Relaxed crystal structures

Sr2SiSe4 (Ama2), relaxed in r2SCAN+rVV10:
{"group": "Ama2", "cell": {"a": 10.168, "b": 10.52, "c": 7.404}, "sites": [["Sr", "4a", 0, 0, 0], ["Sr", "4b", 0.25, 0.1909, 0.4415], ["Si", "4b", 0.25, 0.2735, 0.9587], ["Se", "4b", 0.25, 0.082, 0.8123], ["Se", "4b", 0.25, 0.4269, 0.7388], ["Se", "8c", 0.0654, 0.2845, 0.1325]]}

LiSiBO4 (I-4), relaxed in r2SCAN+rVV10:
{"group": "I-4", "cell": {"a": 4.371, "c": 6.807}, "sites": [["Li", "2a", 0, 0, 0], ["Si", "2b", 0, 0, 0.5], ["B", "2c", 0, 0.5, 0.25], ["O", "8g", 0.1584, 0.272, 0.3717]]}

LiScSiO4 (Pnma), relaxed in r2SCAN+rVV10:
{"group": "Pnma", "cell": {"a": 10.373, "b": 5.948, "c": 4.792}, "sites": [["Li", "4a", 0, 0, 0], ["Sc", "4c", 0.2259, 0.25, 0.4909], ["Si", "4c", 0.4102, 0.25, 0.93], ["O", "4c", 0.0539, 0.25, 0.7021], ["O", "4c", 0.4015, 0.25, 0.2642], ["O", "8d", 0.1673, 0.5385, 0.2804]]}
